Relaxed structures from a DFT study of a free-standing (010) film of 6 cation layers cut from polar orthorhombic (Pca21) ZrO2; polar axis c, 1×2 cell, bare

They can include metastable forms, forms that only their symmetry keeps from distorting, and reference structures, such as a clean host or a free molecule. Many lattices were held, and may come from another functional. Learned potentials proposed many of the starting structures, and made any amorphous part.

A film (48 O and 24 Zr atoms), relaxed in r2SCAN+rVV10:
72
Lattice="5.0847 0 0 0 10.5463 0 0 0 28.3" pbc="T T F"
O 4.548 0.825 7
O 2.006 1.818 7.001
O 4.548 6.098 7
O 2.006 7.091 7.001
Zr 1.125 0.346 7.992
Zr 3.667 2.296 7.992
Zr 1.125 5.619 7.992
Zr 3.667 7.569 7.992
O 4.976 3.849 8.824
O 2.434 4.067 8.825
O 4.976 9.122 8.824
O 2.434 9.34 8.825
O 2.493 1.311 9.424
O 5.035 1.332 9.424
O 2.493 6.584 9.424
O 5.035 6.605 9.424
Zr 1.191 2.868 10.267
Zr 3.733 5.048 10.267
Zr 1.191 8.141 10.267
Zr 3.733 10.322 10.267
O 3.09 3.314 11.233
O 0.547 4.602 11.233
O 3.09 8.587 11.233
O 0.547 9.875 11.233
O 3.122 0.665 12.023
O 0.58 1.978 12.023
O 3.122 5.938 12.023
O 0.58 7.251 12.023
Zr 1.226 0.189 12.98
Zr 3.768 2.454 12.98
Zr 1.226 5.462 12.98
Zr 3.768 7.727 12.98
O 5.037 3.888 13.936
O 2.495 4.027 13.936
O 5.037 9.162 13.936
O 2.495 9.3 13.936
O 5.037 1.252 14.364
O 2.495 1.391 14.364
O 5.037 6.525 14.364
O 2.495 6.664 14.364
Zr 1.226 2.825 15.319
Zr 3.768 5.091 15.319
Zr 1.226 8.099 15.319
Zr 3.768 10.364 15.319
O 3.123 3.301 16.276
O 0.58 4.615 16.276
O 3.123 8.575 16.276
O 0.58 9.888 16.277
O 3.091 0.678 17.067
O 0.548 1.965 17.067
O 3.091 5.951 17.067
O 0.548 7.238 17.067
Zr 1.192 0.231 18.032
Zr 3.734 2.412 18.032
Zr 1.192 5.505 18.032
Zr 3.734 7.685 18.032
O 2.494 3.948 18.875
O 5.036 3.969 18.875
O 2.494 9.221 18.875
O 5.036 9.242 18.875
O 4.977 1.213 19.476
O 2.435 1.431 19.475
O 4.977 6.486 19.476
O 2.435 6.704 19.475
Zr 1.127 2.983 20.308
Zr 3.669 4.933 20.307
Zr 1.127 8.256 20.308
Zr 3.669 10.206 20.308
O 4.551 3.463 21.3
O 2.008 4.455 21.299
O 4.551 8.736 21.3
O 2.008 9.728 21.299

A film (48 O and 24 Zr atoms), relaxed in r2SCAN+rVV10:
72
Lattice="5.0847 0 0 0 10.5463 0 0 0 28.8" pbc="T T F"
O 4.613 0.89 7.001
O 2.072 1.886 7
O 4.613 6.156 7.014
O 2.071 7.157 7.008
Zr 1.191 0.409 7.99
Zr 3.733 2.365 7.993
Zr 1.193 5.684 8.001
Zr 3.733 7.631 8.002
O 2.5 4.141 8.835
O 5.039 9.172 8.836
O 2.493 9.4 8.843
O 5.041 3.915 8.856
O 0.017 1.386 9.421
O 2.558 1.38 9.414
O 0.019 6.655 9.443
O 2.561 6.654 9.433
Zr 1.256 2.92 10.281
Zr 3.792 5.113 10.286
Zr 1.252 8.178 10.299
Zr 3.792 10.382 10.259
O 0.566 9.914 11.25
O 3.127 3.399 11.261
O 0.55 4.636 11.317
O 3.112 8.683 11.294
O 3.174 0.767 11.979
O 0.658 2.057 12.001
O 3.139 6.032 12.016
O 0.639 7.322 12.057
Zr 1.383 0.179 12.924
Zr 3.891 2.539 12.986
Zr 1.344 5.445 13.02
Zr 3.842 7.766 13.011
O 2.654 4.136 13.982
O 2.554 9.369 14.038
O 0.028 1.104 14.146
O 5.068 9.126 14.107
O 0.078 3.828 14.204
O 2.594 1.5 14.324
O 0.007 6.421 14.297
O 2.592 6.742 14.446
Zr 1.233 8.046 15.31
Zr 3.859 0.034 15.447
Zr 1.257 2.651 15.452
Zr 3.828 5.12 15.524
O 2.799 3.538 16.424
O 4.933 1.614 16.465
O 2.657 8.901 16.593
O 0.088 9.441 16.712
O 0.376 6.829 16.779
O 2.553 0.983 16.895
O 0.131 4.14 16.9
O 2.883 6.16 17.165
Zr 4.028 7.894 17.858
Zr 3.827 2.459 17.997
Zr 1.597 10.187 18.113
Zr 1.236 5.356 18.156
O 0.182 0.948 18.888
O 2.34 3.74 18.905
O 4.65 6.304 19.197
O 2.931 9.088 19.171
O 0.363 8.816 19.255
O 2.749 1.114 19.587
O 4.842 3.523 19.615
O 2.038 6.182 20.031
Zr 1.26 2.315 20.435
Zr 4.288 10.287 20.394
Zr 3.44 4.76 20.588
Zr 0.414 7.243 20.844
O 0.186 1.079 21.501
O 2.355 3.482 21.593
O 4.568 8.789 21.667
O 4.604 5.814 21.8

A film (48 O and 24 Zr atoms), relaxed in r2SCAN+rVV10:
72
Lattice="5.0847 0 0 0 10.5463 0 0 0 28.3" pbc="T T F"
O 4.556 0.818 6.978
O 2.014 1.811 6.978
O 4.556 6.093 6.978
O 2.013 7.086 6.978
Zr 1.132 0.34 7.97
Zr 3.675 2.291 7.97
Zr 1.133 5.614 7.97
Zr 3.674 7.564 7.97
O 4.985 3.843 8.801
O 2.442 4.061 8.802
O 4.982 9.117 8.805
O 2.439 9.334 8.806
O 2.5 1.305 9.402
O 5.043 1.325 9.403
O 2.5 6.578 9.403
O 5.043 6.599 9.402
Zr 1.199 2.862 10.246
Zr 3.742 5.042 10.246
Zr 1.196 8.134 10.247
Zr 3.738 10.316 10.247
O 3.102 3.306 11.208
O 0.559 4.597 11.209
O 3.089 8.584 11.217
O 0.547 9.865 11.217
O 3.125 0.657 12.004
O 0.588 1.969 12
O 3.13 5.934 12
O 0.583 7.246 12.004
Zr 1.229 0.181 12.96
Zr 3.778 2.448 12.959
Zr 1.236 5.455 12.96
Zr 3.772 7.722 12.96
O 5.055 3.88 13.903
O 2.513 4.022 13.903
O 5.033 9.154 13.932
O 2.49 9.294 13.932
O 5.042 1.238 14.342
O 2.502 1.38 14.345
O 5.044 6.522 14.345
O 2.5 6.664 14.342
Zr 1.242 2.824 15.296
Zr 3.784 5.078 15.296
Zr 1.221 8.084 15.306
Zr 3.763 10.365 15.306
O 3.161 3.282 16.239
O 0.619 4.619 16.239
O 3.089 8.582 16.283
O 0.547 9.866 16.283
O 0.565 1.969 17.023
O 3.108 5.932 17.023
O 3.075 0.677 17.071
O 0.532 7.225 17.071
Zr 1.181 0.211 18.015
Zr 3.752 2.4 18.015
Zr 1.21 5.502 18.015
Zr 3.723 7.691 18.015
O 2.505 3.904 18.849
O 5.047 3.997 18.849
O 4.945 9.196 18.886
O 2.403 9.252 18.886
O 5.012 1.252 19.358
O 2.47 6.649 19.357
O 2.475 1.366 19.6
O 5.017 6.536 19.6
Zr 1.15 2.972 20.288
Zr 3.692 4.93 20.287
Zr 1.225 8.238 20.319
Zr 3.767 10.21 20.319
O 4.571 3.445 21.268
O 2.028 4.457 21.268
O 2.844 8.749 21.322
O 0.301 9.699 21.322

A film (48 O and 24 Zr atoms), relaxed in r2SCAN+rVV10:
72
Lattice="5.0847 0 0 0 10.5463 0 0 0 28.4" pbc="T T F"
O 2.842 0.844 7.013
O 0.3 1.793 7.014
O 4.567 6.084 7.066
O 2.025 7.097 7.066
Zr 1.224 0.332 8.016
Zr 3.765 2.304 8.016
Zr 1.147 5.612 8.045
Zr 3.69 7.57 8.046
O 2.472 4.006 8.737
O 5.016 9.175 8.733
O 5.009 3.892 8.977
O 2.469 9.289 8.974
O 2.401 1.346 9.449
O 4.944 1.29 9.449
O 2.502 6.544 9.484
O 5.045 6.637 9.485
Zr 1.178 2.85 10.319
Zr 3.748 5.04 10.318
Zr 1.209 8.142 10.317
Zr 3.723 10.329 10.317
O 3.067 3.318 11.265
O 0.557 4.606 11.314
O 3.113 8.568 11.305
O 0.536 9.867 11.257
O 3.09 0.676 12.048
O 0.542 1.962 12.052
O 3.157 5.919 12.095
O 0.62 7.257 12.091
Zr 1.221 0.177 13.025
Zr 3.756 2.458 13.026
Zr 1.235 5.463 13.035
Zr 3.784 7.716 13.035
O 5.027 3.878 14.002
O 2.487 4.019 14
O 5.052 9.16 13.972
O 2.508 9.304 13.974
O 5.029 1.252 14.4
O 2.485 1.393 14.397
O 5.05 6.513 14.426
O 2.51 6.657 14.428
Zr 1.214 2.813 15.374
Zr 3.763 5.094 15.374
Zr 1.242 8.1 15.365
Zr 3.778 10.354 15.364
O 3.085 3.309 16.348
O 3.162 8.56 16.308
O 0.614 9.897 16.305
O 0.547 4.594 16.352
O 3.099 0.664 17.086
O 0.524 1.952 17.134
O 3.079 5.95 17.142
O 0.57 7.248 17.095
Zr 1.206 0.231 18.081
Zr 3.72 2.421 18.081
Zr 1.181 5.488 18.082
Zr 3.751 7.675 18.083
O 2.503 9.18 18.915
O 5.045 9.273 18.915
O 4.944 3.925 18.95
O 2.401 3.981 18.95
O 2.467 1.378 19.422
O 5.011 6.528 19.426
O 5.014 1.265 19.663
O 2.474 6.642 19.666
Zr 1.223 2.967 20.384
Zr 3.766 4.939 20.384
Zr 1.147 8.248 20.354
Zr 3.689 10.205 20.354
O 4.568 8.721 21.334
O 2.025 9.734 21.334
O 2.843 3.477 21.386
O 0.3 4.426 21.387
